Relaxed structures: P21/m HfSe3(001) on C2/m Al2O3(100)

3 cells of HfSe3(001) on 4 of Al2O3(100), with [100] along [001]; the film is strained by +4.3% and +4.0% in the plane and −1.9% along its normal. The learned potential PET-MAD placed the film on the substrate, for up to three pairs of terminations. DFT then relaxed up to 6 Å on each side of the interface, with the rest of the substrate held and the rest of the film rigid, and the same atoms of each slab alone.

The interface (64 Al, 18 Hf, 96 O and 54 Se atoms), relaxed in r2SCAN+rVV10:
232
Lattice="0 5.6097 0 -11.6114 0 0 0 0 64" pbc="T T F"
O -10.16 1.139 7.748
O -7.257 1.139 7.748
O -4.354 1.139 7.748
O -1.451 1.139 7.748
O -10.161 4.311 7.773
O -7.258 4.311 7.773
O -4.355 4.311 7.773
O -1.452 4.311 7.773
Al -8.708 5.534 8.007
Al -5.805 5.534 8.007
Al -2.902 5.534 8.007
Al 0 5.534 8.007
Al -10.159 2.719 8.587
Al -7.256 2.719 8.587
Al -4.354 2.719 8.587
Al -1.451 2.719 8.587
O -8.708 2.703 9.602
O -5.805 2.703 9.602
O -2.902 2.703 9.602
O 0.001 2.703 9.602
O -8.708 5.559 9.826
O -5.805 5.559 9.826
O -2.902 5.559 9.826
O 0.001 5.559 9.826
Al -10.159 5.522 10.792
Al -7.256 5.522 10.792
Al -4.354 5.522 10.792
Al -1.451 5.522 10.792
Al -8.708 2.798 11.484
Al -5.805 2.798 11.484
Al -2.902 2.798 11.484
Al 0.001 2.798 11.484
O -10.159 3.965 11.576
O -7.256 3.965 11.576
O -4.354 3.965 11.576
O -1.451 3.965 11.576
O -10.159 1.454 11.682
O -7.256 1.454 11.682
O -4.353 1.454 11.682
O -1.451 1.454 11.682
O -8.709 2.636 13.43
O -5.806 2.636 13.43
O -2.903 2.636 13.43
O 0 2.636 13.43
O -8.709 0.106 13.558
O -5.806 0.106 13.558
O -2.903 0.106 13.558
O 0 0.106 13.558
Al -10.16 1.284 13.6
Al -7.257 1.284 13.6
Al -4.354 1.284 13.6
Al -1.451 1.284 13.6
Al -8.709 4.162 14.368
Al -5.806 4.162 14.368
Al -2.903 4.162 14.368
Al 0 4.162 14.368
O -10.16 4.113 15.349
O -7.257 4.113 15.349
O -4.354 4.113 15.349
O -1.451 4.113 15.349
O -10.16 1.406 15.458
O -7.257 1.406 15.458
O -4.354 1.406 15.458
O -1.451 1.406 15.458
Al -8.709 1.357 16.44
Al -5.806 1.357 16.44
Al -2.903 1.357 16.44
Al 0 1.357 16.44
Al -10.16 4.235 17.208
Al -7.257 4.235 17.208
Al -4.354 4.235 17.208
Al -1.451 4.235 17.208
O -8.709 5.413 17.25
O -5.806 5.413 17.25
O -2.903 5.413 17.25
O 0 5.413 17.25
O -8.709 2.883 17.378
O -5.806 2.883 17.378
O -2.903 2.883 17.378
O 0 2.883 17.378
O -10.16 4.061 19.131
O -7.257 4.061 19.131
O -4.354 4.061 19.131
O -1.451 4.061 19.131
O -10.16 1.531 19.259
O -7.257 1.531 19.259
O -4.354 1.531 19.259
O -1.451 1.531 19.259
Al -8.709 2.709 19.301
Al -5.806 2.709 19.301
Al -2.903 2.709 19.301
Al 0 2.709 19.301
Al -10.16 5.587 20.069
Al -7.257 5.587 20.069
Al -4.354 5.587 20.069
Al -1.451 5.587 20.069
O -8.709 5.538 21.051
O -5.806 5.538 21.051
O -2.903 5.538 21.051
O 0 5.538 21.051
O -8.709 2.831 21.16
O -5.806 2.831 21.16
O -2.903 2.831 21.16
O 0 2.831 21.16
Al -10.16 2.782 22.142
Al -7.257 2.782 22.142
Al -4.354 2.782 22.142
Al -1.451 2.782 22.142
Al -8.709 0.05 22.91
Al -5.806 0.05 22.91
Al -2.903 0.05 22.91
Al 0 0.05 22.91
O -10.16 1.228 22.952
O -7.257 1.228 22.952
O -4.354 1.228 22.952
O -1.451 1.228 22.952
O -10.16 4.308 23.08
O -7.257 4.308 23.08
O -4.354 4.308 23.08
O -1.451 4.308 23.08
O -8.702 5.486 24.834
O -5.805 5.488 24.84
O -2.908 5.486 24.834
O 0.001 5.484 24.828
O -8.702 2.974 24.949
O -2.908 2.974 24.948
O 0.001 2.976 24.94
O -5.805 2.972 24.957
Al -10.157 4.141 25.019
Al -7.254 4.143 25.029
Al -4.356 4.143 25.028
Al -1.453 4.141 25.019
Al -11.61 1.417 25.712
Al -8.699 1.416 25.729
Al -5.805 1.416 25.744
Al -2.911 1.416 25.727
O -10.159 1.377 26.679
O -7.256 1.379 26.714
O -4.353 1.379 26.712
O -1.451 1.377 26.678
O -10.155 4.238 26.894
O -7.252 4.238 26.916
O -4.358 4.238 26.915
O -1.454 4.239 26.893
Al -8.711 4.219 27.914
Al -5.805 4.219 27.934
Al -2.898 4.219 27.913
Al 0.001 4.218 27.893
Al -10.163 1.399 28.492
Al -7.26 1.402 28.542
Al -4.349 1.402 28.54
Al -1.446 1.4 28.489
O 0.001 0.181 28.734
O -8.725 2.631 28.726
O -2.885 2.631 28.724
O 0.001 2.628 28.695
O -8.722 0.181 28.76
O -5.804 0.182 28.784
O -2.888 0.181 28.759
O -5.804 2.634 28.758
Se -7.688 1.648 31.749
Se -11.586 1.627 31.795
Se -3.876 1.647 31.753
Se -11.594 3.983 31.776
Se -7.725 3.999 31.785
Se -3.852 3.998 31.784
Hf -9.655 2.817 33.346
Hf -5.785 2.829 33.347
Hf -1.915 2.816 33.346
Se -9.654 0.013 34.276
Se -5.785 0.014 34.28
Se -1.916 0.013 34.276
Se -11.591 2.817 35.268
Se -7.723 2.81 35.267
Se -3.847 2.81 35.267
Hf -11.591 0.013 36.197
Hf -7.72 0.013 36.197
Hf -3.85 0.013 36.197
Se -9.656 1.176 37.795
Se -5.786 1.176 37.795
Se -1.916 1.176 37.795
Se -9.656 4.431 37.759
Se -5.786 4.431 37.759
Se -1.915 4.431 37.759
Se -11.593 2.927 40.98
Se -7.722 2.927 40.98
Se -3.852 2.927 40.98
Se -11.591 5.282 41.014
Se -7.72 5.282 41.014
Se -3.85 5.282 41.014
Hf -9.656 4.093 42.577
Hf -5.786 4.093 42.577
Hf -1.915 4.093 42.577
Se -9.656 1.294 43.516
Se -5.785 1.294 43.516
Se -1.915 1.294 43.516
Se -11.591 4.093 44.496
Se -7.721 4.093 44.496
Se -3.85 4.093 44.496
Hf -11.591 1.298 45.436
Hf -7.72 1.298 45.436
Hf -3.85 1.298 45.436
Se -9.656 0.105 46.998
Se -5.786 0.105 46.998
Se -1.915 0.105 46.998
Se -9.656 2.461 47.033
Se -5.786 2.461 47.033
Se -1.916 2.461 47.033
Se -11.593 4.211 50.218
Se -7.722 4.211 50.218
Se -3.852 4.211 50.218
Se -11.591 0.956 50.252
Se -7.72 0.956 50.252
Se -3.85 0.956 50.252
Hf -9.656 5.377 51.816
Hf -5.786 5.377 51.816
Hf -1.915 5.377 51.816
Se -9.658 2.574 52.757
Se -5.787 2.574 52.757
Se -1.917 2.574 52.757
Se -11.592 5.372 53.735
Se -7.722 5.372 53.735
Se -3.852 5.372 53.735
Hf -11.594 2.571 54.681
Hf -7.723 2.571 54.681
Hf -3.853 2.571 54.681
Se -9.662 1.392 56.249
Se -5.792 1.392 56.249
Se -1.922 1.392 56.249
Se -9.653 3.741 56.265
Se -5.782 3.741 56.265
Se -1.912 3.741 56.265

The strained slab of P21/m HfSe3(001) alone (18 Hf and 54 Se atoms), relaxed in r2SCAN+rVV10:
72
Lattice="0 5.6097 0 -11.6114 0 0 0 0 38.4" pbc="T T F"
Se -11.586 1.632 6.955
Se -7.715 1.633 6.955
Se -3.845 1.633 6.955
Se -11.595 3.988 6.964
Se -7.725 3.988 6.964
Se -3.854 3.988 6.964
Hf -9.655 2.806 8.536
Hf -5.785 2.806 8.536
Hf -1.914 2.806 8.536
Se -9.655 0.005 9.471
Se -5.784 0.005 9.471
Se -1.914 0.005 9.471
Se -11.59 2.806 10.457
Se -7.72 2.806 10.457
Se -3.849 2.806 10.457
Hf -11.59 0.005 11.392
Hf -7.719 0.005 11.392
Hf -3.849 0.005 11.392
Se -9.655 1.168 12.989
Se -5.785 1.168 12.989
Se -1.914 1.168 12.989
Se -9.655 4.422 12.954
Se -5.785 4.422 12.954
Se -1.914 4.422 12.954
Se -11.592 2.919 16.174
Se -7.721 2.919 16.174
Se -3.851 2.919 16.174
Se -11.59 5.273 16.208
Se -7.719 5.273 16.208
Se -3.849 5.273 16.208
Hf -9.655 4.084 17.772
Hf -5.784 4.084 17.772
Hf -1.914 4.084 17.772
Se -9.654 1.286 18.71
Se -5.784 1.286 18.71
Se -1.914 1.286 18.71
Se -11.59 4.085 19.691
Se -7.72 4.085 19.691
Se -3.849 4.085 19.691
Hf -11.59 1.289 20.63
Hf -7.719 1.289 20.63
Hf -3.849 1.289 20.63
Se -9.655 0.097 22.192
Se -5.785 0.097 22.192
Se -1.914 0.097 22.192
Se -9.655 2.452 22.228
Se -5.785 2.452 22.228
Se -1.914 2.452 22.228
Se -11.59 0.948 25.446
Se -7.719 0.948 25.446
Se -3.849 0.948 25.446
Se -11.592 4.203 25.413
Se -7.721 4.203 25.413
Se -3.851 4.203 25.413
Hf -9.655 5.368 27.01
Hf -5.784 5.368 27.01
Hf -1.914 5.368 27.01
Se -9.656 2.566 27.951
Se -5.786 2.566 27.951
Se -1.915 2.566 27.951
Se -11.591 5.364 28.93
Se -7.721 5.364 28.93
Se -3.85 5.364 28.93
Hf -11.592 2.563 29.875
Hf -7.722 2.563 29.875
Hf -3.851 2.563 29.875
Se -9.661 1.383 31.443
Se -5.791 1.383 31.443
Se -1.92 1.383 31.443
Se -9.652 3.732 31.459
Se -5.781 3.732 31.459
Se -1.911 3.732 31.459
